Relaxed structures: Fm-3m Xe(100) on Fm-3m CaSe(100)

1 cell of Xe(100) on 1 of CaSe(100), with [01-1] along [011]; the film is strained by −3.3% and −3.3% in the plane and +4.1% along its normal. The learned potential PET-MAD placed the film on the substrate, for up to three pairs of terminations. DFT then relaxed up to 6 Å on each side of the interface, with the rest of the substrate held and the rest of the film rigid, and the same atoms of each slab alone.

The interface (Ca7Se7Xe6), relaxed in r2SCAN+rVV10:
20
Lattice="4.1864 0 0 0 4.1864 0 0 0 50.4" pbc="T T F"
Se 2.094 2.092 6.517
Ca 0.001 4.185 6.629
Ca 2.094 2.093 9.483
Se 4.185 4.186 9.524
Ca 0 0 12.462
Se 2.093 2.093 12.462
Se 0 0 15.422
Ca 2.093 2.093 15.422
Ca 0 0 18.382
Se 2.093 2.093 18.382
Se 4.184 0.002 21.324
Ca 2.091 2.095 21.36
Ca 4.182 0.002 24.21
Se 2.088 2.096 24.351
Xe 4.141 0.025 27.735
Xe 2.046 2.129 30.94
Xe 4.14 0.031 34.148
Xe 2.047 2.124 37.335
Xe 4.129 0.019 40.574
Xe 2.025 2.123 43.854

The strained slab of Fm-3m Xe(100) alone (Xe6), relaxed in r2SCAN+rVV10:
6
Lattice="4.1864 0 0 0 4.1864 0 0 0 30.24" pbc="T T F"
Xe 4.116 0.026 7.019
Xe 2.03 2.128 10.276
Xe 4.139 0.035 13.515
Xe 2.046 2.128 16.702
Xe 4.127 0.023 19.941
Xe 2.024 2.127 23.221
